Crystal record: Ba2AsI (R-3m)

Ba2AsI was derived from Ba2NI (R-3m; itself a constructed crystal) by replacing N by As.

We optimised the atoms and lattice with plane-wave r2SCAN in VASP, keeping the symmetry. We then ran the hybrid HSE06 (VASP) on the result.

Computing times, on virtual CPUs of a shared Intel Xeon server
Method | k-points | One run
r2SCAN (VASP) | 7×7×7 | not given
GLLB-SC (GPAW) | 7×7×7 | 7.9 min on 2 CPUs
r2SCAN0 (VASP) | 4×4×4 | not given
HSE06 (VASP) | 3×3×3 | not given
One run is the wall time to compute the 4-atom cell from scratch, at fixed geometry with those k-points, plus any analysis of its bands, orbitals and charges, which differs between methods. Semilocal runs correct the energies, forces and stresses of HSE06 (VASP) for a coarse k-mesh, and a single run's time leaves them out.

Spin-orbit coupling is left out of the properties listed below, though the crystal holds I. The formation energy's elemental references include the I2 molecule. For the thermal conductivity, force constants were fitted to randomly displaced supercells, with k-meshes of their own, for the phonons' Boltzmann equation with three-phonon, four-phonon and isotope scattering. The crystal is perfect, ordered and at its 0 K volume, and conduction and scattering by electrons are left out. With r2SCAN or PBEsol, half of about 90 measured crystals came within a fifth and nine in ten within a factor of 2, not counting the softest and most anharmonic, for which no value is given. Where no program gave Born charges under r2SCAN, PBEsol's were used, which in eleven tests changed a value by up to 4%. A learned potential lacks long-range dipole forces, and is typically 10 to 25% from DFT. The HSE06 k-mesh is coarse, which can put its gap about 0.05 eV off.

Property | Method and value
Band gap (eV) | r2SCAN gives 1.50, HSE06 gives 1.90
Formation energy (eV/atom) | r2SCAN gives −1.822
Volume per atom (Å³) | r2SCAN gives 42.20
Mean lattice thermal conductivity at 300 K (W/(m K)) | r2SCAN gives 1.70

In r2SCAN the gap is direct; the valence edge is mainly As p; the conduction edge is mainly Ba d. GLLB-SC in the program GPAW disagrees on the band gap, giving 2.86 eV. r2SCAN0 typically makes a semiconductor's gap 0.7 eV too wide. The hybrid r2SCAN0 in the program VASP disagrees on the band gap, giving 2.71 eV.

At 0 K, r2SCAN finds no imaginary vibration at the zone centre.

The crystal is trigonal, R-3m (No. 166, hexagonal axes), with a = 4.841 Å, c = 24.955 Å. Its sites are As 3a (0, 0, 0); I 3b (0, 0, 1/2); Ba 6c (0, 0, 0.2654).